Relaxed surfaces of Ga4SnSb2Te (I-42m)

Miller indices refer to the conventional cell with roughly a = 6.2 Å, c = 12.3 Å. A slab's termination, or an adsorbate's site, needn't be the most stable one. Unless it was free, the lattice is the bulk crystal's, which may come from another functional.

A (103) slab (24 Ga, 12 Sb, 6 Sn and 6 Te atoms), relaxed in r2SCAN:
48
Lattice="6.1594 0 0 0 22.2448 0 0 0 24.5679" pbc="T T F"
Sn 0.527 21.726 7.194
Sb 6.136 4.279 7.683
Sb 2.752 15.226 7.759
Ga 1.184 1.944 8.064
Ga 3.564 12.805 8.592
Te 0.3 8.752 8.671
Ga 1.393 6.236 8.798
Te 2.926 19.78 8.752
Ga 4.131 17.2 8.885
Ga 4.831 21.801 9.181
Ga 1.837 10.963 9.447
Sb 3.25 1.694 9.702
Sb 6.039 12.764 9.757
Ga 4.771 3.878 9.943
Ga 1.295 15.026 9.971
Sn 3.41 6.065 10.418
Sn 6.152 17.221 10.587
Ga 4.855 8.259 10.848
Ga 1.522 19.324 11.009
Sb 0.004 21.445 11.465
Sb 3.272 10.28 11.572
Ga 1.644 1.273 11.829
Ga 4.848 12.354 12.096
Te 0.054 3.475 12.254
Te 3.134 14.543 12.314
Ga 1.768 5.664 12.472
Ga 4.724 16.745 12.739
Sb 0.192 7.738 12.996
Sb 3.084 18.818 13.103
Ga 4.602 20.939 13.559
Ga 1.775 9.759 13.72
Sn 3.072 0.797 13.98
Sn 0.33 11.953 14.15
Ga 4.375 2.992 14.597
Ga 1.691 14.14 14.625
Sb 2.96 5.254 14.811
Sb 0.17 16.323 14.866
Ga 4.917 7.055 15.121
Ga 1.751 18.462 15.387
Ga 1.051 0.818 15.683
Ga 4.473 11.782 15.77
Te 6.006 20.483 15.816
Te 3.379 9.265 15.897
Ga 0.484 5.213 15.976
Ga 4.263 16.073 16.504
Sb 5.832 2.792 16.809
Sb 3.056 13.739 16.885
Sn 3.607 18.537 17.374

A (112) slab (12 Ga, 6 Sb, 3 Sn and 3 Te atoms), relaxed in r2SCAN with the first 8 atoms held:
24
Lattice="7.5708 0 0 0 8.7107 0 0 0 22.3515" pbc="T T F"
Te 5.065 0 10.702
Sb 1.28 2.178 10.702
Sn 5.065 4.355 10.702
Sb 1.28 6.533 10.702
Ga 2.577 4.355 11.514
Ga 2.482 0 11.649
Ga 6.348 2.26 11.605
Ga 6.348 6.45 11.605
Sb 3.762 2.25 6.88
Sb 3.762 6.461 6.88
Te 7.515 4.355 7.123
Sn 7.481 0 7.746
Ga 4.783 0 7.806
Ga 1.359 2.232 7.959
Ga 1.359 6.479 7.959
Ga 4.926 4.355 8.05
Sn 2.342 0 14.354
Sb 6.375 2.372 14.36
Te 2.422 4.355 14.375
Sb 6.375 6.339 14.36
Ga 3.821 2.107 14.632
Ga 3.821 6.603 14.632
Ga 7.325 0 14.727
Ga 7.56 4.355 16.134

A (211) slab (48 Ga, 24 Sb, 12 Sn and 12 Te atoms), relaxed in r2SCAN with the first 36 atoms held:
96
Lattice="13.8321 0 0 1.3121 18.9499 0 0 0 24.6272" pbc="T T F"
Ga 4.807 6.086 10.408
Ga 14.465 12.402 10.408
Ga 10.292 18.719 10.408
Te 8.287 2.408 10.765
Te 4.114 8.724 10.765
Te 13.773 15.041 10.765
Ga 0.679 4.989 11.02
Ga 10.338 11.306 11.02
Ga 6.164 17.622 11.02
Sb 4.144 1.204 11.437
Sb 13.803 7.52 11.437
Sb 9.629 13.837 11.437
Ga 10.403 3.826 11.803
Ga 6.23 10.143 11.803
Ga 2.057 16.46 11.803
Sn 0 0 12.109
Sn 9.659 6.317 12.109
Sn 5.485 12.633 12.109
Ga 6.172 2.547 12.518
Ga 1.998 8.864 12.518
Ga 11.657 15.18 12.518
Sb 5.515 5.113 12.782
Sb 1.342 11.429 12.782
Sb 11.001 17.746 12.782
Ga 2.064 1.271 13.097
Ga 11.723 7.587 13.097
Ga 7.549 13.904 13.097
Te 1.371 3.909 13.454
Te 11.03 10.226 13.454
Te 6.857 16.542 13.454
Ga 11.768 0.174 13.709
Ga 7.595 6.49 13.709
Ga 3.422 12.807 13.709
Sb 11.06 2.705 14.126
Sb 6.886 9.022 14.126
Sb 2.713 15.339 14.126
Sb 5.301 2.313 7.122
Sb 1.128 8.63 7.122
Sb 10.787 14.947 7.122
Ga 1.233 6.142 7.829
Ga 10.892 12.459 7.829
Ga 6.719 18.776 7.829
Te 1.279 1.003 7.944
Te 10.937 7.32 7.944
Te 6.764 13.636 7.944
Ga 12.693 5.386 8.243
Ga 8.52 11.703 8.243
Ga 4.346 18.02 8.243
Sb 6.763 6.223 8.54
Sb 2.59 12.539 8.54
Sb 12.249 18.856 8.54
Ga 6.9 3.627 8.736
Ga 2.726 9.943 8.736
Ga 12.385 16.26 8.736
Ga 3.413 2.288 9.063
Ga 13.072 8.605 9.063
Ga 8.899 14.921 9.063
Sn 2.753 4.797 9.436
Sn 12.412 11.113 9.436
Sn 8.239 17.43 9.436
Ga 13.076 0.896 9.779
Ga 8.902 7.212 9.779
Ga 4.729 13.529 9.779
Sb 12.42 3.521 10.097
Sb 8.247 9.837 10.097
Sb 4.074 16.154 10.097
Ga 3.488 5.218 14.632
Ga 13.147 11.534 14.632
Ga 8.974 17.851 14.632
Sn 6.821 1.454 14.864
Sn 2.648 7.771 14.864
Sn 12.307 14.088 14.864
Ga 8.751 3.178 15.303
Ga 13.231 3.824 15.339
Ga 4.577 9.494 15.303
Ga 9.058 10.14 15.339
Ga 14.236 15.811 15.303
Ga 4.884 16.457 15.339
Sb 2.825 0.103 15.394
Sb 12.483 6.42 15.394
Sb 8.31 12.736 15.394
Ga 4.506 2.004 16.012
Ga 14.164 8.321 16.012
Ga 9.991 14.638 16.012
Te 8.199 5.585 16.246
Te 4.026 11.901 16.246
Te 13.685 18.218 16.246
Ga 0.642 0.962 16.58
Ga 10.301 7.279 16.58
Ga 6.127 13.596 16.58
Sb 3.452 4.113 17.07
Sb 13.111 10.429 17.07
Sb 8.938 16.746 17.07
Sn 0.632 3.354 17.715
Sn 10.29 9.671 17.715
Sn 6.117 15.988 17.715
